Relaxed surfaces of Ag3CdO4 (P-43n)

Miller indices refer to the conventional cell with roughly a = 5.9 Å. A slab's termination, or an adsorbate's site, needn't be the most stable one. Unless it was free, the lattice is the bulk crystal's, which may come from another functional.

A (211) slab (30 Ag, 10 Cd and 40 O atoms), relaxed in r2SCAN with the first 32 atoms held:
80
Lattice="8.4509 0 0 0 10.3502 0 0 0 26.5979" pbc="T T F"
Ag 1.056 4.313 11.329
Ag 7.395 9.488 11.329
O 1.871 0.961 12.079
O 6.58 0.961 12.079
O 1.871 6.136 12.079
O 6.58 6.136 12.079
Ag 3.169 2.588 12.549
Ag 5.282 7.763 12.549
O 4.225 4.411 12.88
O 4.225 9.587 12.88
Cd 0 1.725 13.159
O 0 4.016 13.159
Ag 6.338 4.313 13.159
Cd 0 6.9 13.159
O 0 9.191 13.159
Ag 2.113 9.488 13.159
Ag 5.282 0.863 13.769
Ag 3.169 6.038 13.769
O 2.355 2.686 14.519
O 6.096 2.686 14.519
O 2.355 7.862 14.519
O 6.096 7.862 14.519
Ag 1.056 4.313 14.989
Ag 7.395 9.488 14.989
O 0 0.961 15.319
O 0 6.136 15.319
O 4.225 0.566 15.599
Ag 2.113 0.863 15.599
Cd 4.225 3.45 15.599
O 4.225 5.741 15.599
Ag 6.338 6.038 15.599
Cd 4.225 8.625 15.599
O 6.556 2.576 7.519
O 1.895 7.751 7.519
Ag 5.158 4.112 7.818
Ag 3.293 9.287 7.818
O 0.07 0.675 8.347
Ag 6.484 0.73 8.328
Ag 1.967 5.905 8.328
O 8.381 5.85 8.347
O 4.444 0.619 8.443
Cd 8.271 3.491 8.422
O 4.007 5.794 8.443
Cd 0.18 8.666 8.422
Ag 3.194 2.372 8.709
Ag 5.256 7.547 8.709
O 1.899 4.037 9.148
O 6.552 9.212 9.148
O 6.255 4.421 9.824
O 2.196 9.596 9.824
Ag 0.986 0.868 10.2
Ag 7.465 6.043 10.2
O 8.401 2.596 10.645
O 0.05 7.771 10.645
Cd 4.206 0 10.676
Cd 4.245 5.175 10.676
O 4.262 2.362 10.808
Ag 6.331 2.589 10.826
O 4.189 7.537 10.808
Ag 2.12 7.764 10.826
Ag 7.437 2.603 16.113
Ag 1.014 7.778 16.113
O 6.514 4.276 16.729
O 1.937 9.451 16.729
O 1.757 4.624 17.224
O 6.693 9.8 17.224
Ag 5.323 1.106 17.594
Ag 3.128 6.281 17.594
O 4.034 2.87 17.816
O 4.417 8.046 17.816
O 8.434 2.504 17.913
O 0.017 7.679 17.913
Cd 0.192 0.105 17.965
Ag 1.993 2.722 17.99
Cd 8.258 5.28 17.965
Ag 6.458 7.898 17.99
Ag 5.118 4.559 18.481
Ag 3.333 9.734 18.481
O 2.005 0.922 18.89
O 6.446 6.097 18.89

A (211) slab (30 Ag, 10 Cd and 40 O atoms), relaxed in r2SCAN with the first 28 atoms held:
80
Lattice="8.4509 0 0 0 10.3502 0 0 0 25.988" pbc="T T F"
Ag 1.056 0.863 10.859
Ag 7.395 6.038 10.859
O 0 2.686 11.19
O 0 7.862 11.19
Cd 4.225 0 11.469
O 4.225 2.291 11.469
Ag 6.338 2.588 11.469
Cd 4.225 5.175 11.469
O 4.225 7.466 11.469
Ag 2.113 7.763 11.469
Ag 1.056 4.313 12.079
Ag 7.395 9.488 12.079
O 1.871 0.961 12.829
O 6.58 0.961 12.829
O 1.871 6.136 12.829
O 6.58 6.136 12.829
Ag 3.169 2.588 13.299
Ag 5.282 7.763 13.299
O 4.225 4.411 13.629
O 4.225 9.587 13.629
Cd 0 1.725 13.909
O 0 4.016 13.909
Ag 6.338 4.313 13.909
Cd 0 6.9 13.909
O 0 9.191 13.909
Ag 2.113 9.488 13.909
Ag 5.282 0.863 14.519
Ag 3.169 6.038 14.519
Ag 1.333 0.896 7.464
Ag 7.117 6.071 7.464
O 6.587 2.608 8.102
O 2.006 2.851 8.091
O 1.864 7.783 8.102
O 6.445 8.026 8.091
Ag 5.286 4.247 8.437
Ag 3.165 9.422 8.437
Cd 0.019 3.358 8.942
Cd 8.432 8.533 8.942
O 4.199 0.867 9.003
O 4.252 6.042 9.003
O 8.312 0.458 9.099
Ag 6.267 0.818 9.051
O 0.139 5.633 9.099
Ag 2.184 5.993 9.051
Ag 3.221 2.586 9.659
Ag 5.229 7.761 9.659
O 2.408 4.361 10.379
O 6.043 9.536 10.379
O 6.15 4.415 10.542
O 2.301 9.59 10.542
O 2.421 2.7 15.278
O 6.123 2.663 15.265
O 2.328 7.838 15.265
O 6.03 7.875 15.278
Ag 1.13 4.348 15.749
Ag 7.321 9.524 15.749
O 0.011 0.996 16.058
O 8.44 6.171 16.058
O 4.196 0.551 16.272
Ag 2.138 0.862 16.256
O 4.255 5.726 16.272
Ag 6.313 6.037 16.256
Cd 4.304 3.486 16.596
Cd 4.147 8.661 16.596
Ag 7.405 2.583 16.914
Ag 1.046 7.758 16.914
O 6.565 4.356 17.521
O 1.886 9.531 17.521
O 1.851 4.561 17.817
O 6.6 9.736 17.817
Ag 5.263 0.93 18.204
Ag 3.188 6.105 18.204
Cd 0.122 0.06 18.479
O 4.036 2.52 18.519
Cd 8.329 5.236 18.479
O 4.415 7.695 18.519
Ag 2.015 2.44 18.635
Ag 6.436 7.615 18.635
O 8.398 2.275 18.71
O 0.053 7.45 18.71

A (110) slab (18 Ag, 6 Cd and 24 O atoms), relaxed in r2SCAN with the first 16 atoms held:
48
Lattice="5.9757 0 0 0 8.4509 0 0 0 26.2621" pbc="T T F"
O 1.323 0 11.425
O 4.311 4.225 11.425
Ag 1.494 2.113 11.668
Ag 4.482 2.113 11.668
O 4.311 0 11.91
O 1.323 4.225 11.91
Ag 2.988 5.282 12.724
Ag 0 7.395 12.724
Cd 2.988 0 13.78
O 1.665 1.871 13.78
O 4.653 2.355 13.78
Cd 0 4.225 13.78
O 4.653 6.096 13.78
O 1.665 6.58 13.78
Ag 0 1.056 14.837
Ag 2.988 3.169 14.837
O 1.473 4.302 7.634
Ag 1.5 6.334 7.625
Ag 4.488 6.343 7.623
O 4.459 8.375 7.63
O 4.516 4.299 7.756
O 1.526 8.378 7.756
Ag 3.034 0.991 8.499
Ag 0.046 3.235 8.501
Cd 0.015 0.083 9.386
Cd 3.005 4.144 9.387
O 4.6 2.003 9.473
O 1.611 2.223 9.477
O 1.681 6.116 9.829
O 4.667 6.566 9.832
Ag 0.003 5.303 10.753
Ag 2.992 7.376 10.753
O 4.242 0.067 15.71
O 1.311 4.09 15.693
O 4.4 4.268 15.921
Ag 4.423 6.358 15.891
Ag 1.459 6.188 16.041
O 1.299 8.306 16.09
Ag 2.797 0.96 16.908
Ag 5.837 3.185 16.975
Cd 5.783 0.31 17.868
O 1.3 1.886 18.026
O 4.272 1.994 17.974
O 4.924 6.842 18
Ag 0.456 5.693 18.824
Cd 2.838 3.245 18.89
Ag 3.363 5.995 18.993
O 1.951 4.813 19.902

A (111) slab (18 Ag, 6 Cd and 24 O atoms), relaxed in r2SCAN with the first 18 atoms held:
48
Lattice="8.4509 0 0 4.2255 7.3187 0 0 0 24.1842" pbc="T T F"
Cd 0 0 10.084
O 8.451 4.879 10.65
Ag 9.507 3.049 10.947
Ag 6.338 4.879 10.947
Ag 9.507 6.709 10.947
O 2.355 1.36 11.045
O 6.096 1.36 11.045
O 4.225 4.6 11.045
Cd 4.225 2.44 11.809
O 0 0 12.375
Ag 2.113 0 12.672
Ag 7.395 1.83 12.672
Ag 3.169 5.489 12.672
O 6.58 3.799 12.77
O 10.322 3.799 12.77
O 8.451 7.039 12.77
Cd 8.451 4.879 13.534
O 4.225 2.44 14.1
O 0 0 7.478
Ag 9.492 1.817 7.613
Ag 5.278 5.509 7.613
Ag 10.583 7.312 7.613
O 10.295 3.739 7.802
O 6.541 3.853 7.802
O 8.517 7.046 7.802
Cd 8.451 4.879 8.271
O 4.225 2.44 9.224
Ag 3.233 0.639 9.284
Ag 6.281 2.481 9.284
Ag 3.162 4.199 9.284
O 8.302 2.207 9.439
O 10.84 6.086 9.439
O 6.211 6.344 9.439
Ag 5.328 0.646 14.355
O 8.541 2.105 14.42
Ag 2.121 2.381 14.355
Ag 5.227 4.291 14.355
O 6.003 6.188 14.42
O 10.808 6.344 14.42
Cd 0 0 15.216
O 8.451 4.879 15.809
Ag 7.302 3.139 16.063
Ag 10.533 4.754 16.063
Ag 7.518 6.745 16.063
O 2.383 1.31 16.172
O 6.125 1.408 16.172
O 4.169 4.6 16.172
Cd 4.225 2.44 16.595

A (321) slab (42 Ag, 14 Cd and 56 O atoms), relaxed in r2SCAN with the first 44 atoms held:
112
Lattice="10.3502 0 0 3.4501 12.909 0 0 0 25.9456" pbc="T T F"
Ag 7.763 2.075 11.068
Ag 6.038 5.302 11.068
Ag 2.588 4.149 11.467
Cd 3.45 7.377 11.467
O 5.741 7.377 11.467
Cd 8.625 7.377 11.467
O 10.916 7.377 11.467
Ag 4.313 10.604 11.467
O 4.411 1.133 11.65
O 9.587 1.133 11.65
Ag 11.213 9.451 11.866
Ag 9.488 12.678 11.866
O 6.136 11.579 11.991
O 11.312 11.579 11.991
O 4.411 4.807 12.357
O 9.587 4.807 12.357
Ag 2.588 0.692 12.665
Ag 7.763 10.373 12.665
O 2.291 2.766 13.064
Cd 5.175 2.766 13.064
O 7.466 2.766 13.064
Cd 10.35 2.766 13.064
Ag 11.213 5.993 13.064
Ag 12.938 12.448 13.064
O 4.411 9.432 13.247
O 9.587 9.432 13.247
Ag 7.763 4.841 13.464
Ag 6.038 8.068 13.464
O 2.686 6.968 13.588
O 7.862 6.968 13.588
O 0.961 0.197 13.954
O 6.136 0.197 13.954
Ag 4.313 5.763 14.262
Ag 2.588 8.99 14.262
Ag 7.763 1.383 14.661
Ag 9.488 7.838 14.661
Cd 5.175 11.065 14.661
O 7.466 11.065 14.661
Cd 10.35 11.065 14.661
O 12.641 11.065 14.661
O 6.136 4.822 14.844
O 11.312 4.822 14.844
Ag 4.313 0.231 15.061
Ag 2.588 3.458 15.061
O 6.015 5.701 7.715
O 12.937 12.573 7.804
Ag 9.761 1.689 7.982
Ag 4.183 11.277 7.976
O 10.111 3.772 8.225
Ag 7.633 6.902 8.32
Cd 1.862 3.504 8.432
O 4.003 3.703 8.396
Cd 6.758 3.86 8.382
O 5.934 10.26 8.493
Ag 2.448 8.908 8.65
O 11.09 10.149 8.609
Ag 4.248 5.745 8.73
O 7.715 2.042 8.758
Ag 6.486 0.422 8.992
O 9.361 7.814 9.039
O 4.206 7.772 9.053
O 2.633 1.206 9.26
Ag 11.146 6.734 9.313
Ag 9.31 9.779 9.453
Cd 12.126 11.749 9.735
Cd 6.703 11.947 9.718
Ag 5.902 8.701 9.82
O 8.918 11.761 9.847
Ag 4.272 2.303 9.946
O 2.571 5.703 9.903
O 4.121 12.041 10.034
O 7.917 5.518 10.089
Ag 9.615 4.319 10.262
Ag 0.873 1.141 10.388
O 0.941 3.192 10.647
O 5.988 3.251 10.623
O 7.694 9.361 10.7
O 2.683 9.502 10.868
O 4.492 2.351 15.21
O 9.556 2.402 15.166
O 11.245 8.524 15.387
O 6.199 8.75 15.507
Ag 0.789 1.217 15.839
Ag 9.488 4.417 15.752
O 9.343 6.403 16.117
O 2.537 0.241 16.239
Ag 6.103 3.275 16.188
O 4.743 6.663 16.326
Ag 7.839 9.715 16.29
Cd 6.998 6.503 16.403
O 7.926 0.107 16.474
Cd 11.956 6.63 16.495
Ag 4.473 8.632 16.653
O 9.639 10.736 16.841
Ag 13.064 11.785 16.801
O 4.503 10.649 16.853
O 7.784 4.165 16.968
Ag 3.813 5.067 17.169
O 2.679 3.41 17.398
Ag 11.385 9.584 17.401
Ag 9.579 12.728 17.392
O 2.708 8.328 17.542
O 6.179 1.851 17.733
Cd 8.446 2.059 17.668
O 7.842 8.213 17.682
Cd 3.687 1.644 17.824
O 10.567 1.797 17.802
Ag 6.207 11.516 17.751
Ag 10.932 3.841 18.134
Ag 9.546 7.168 18.168
O 11.126 5.867 18.381
O 7.84 12.636 18.425
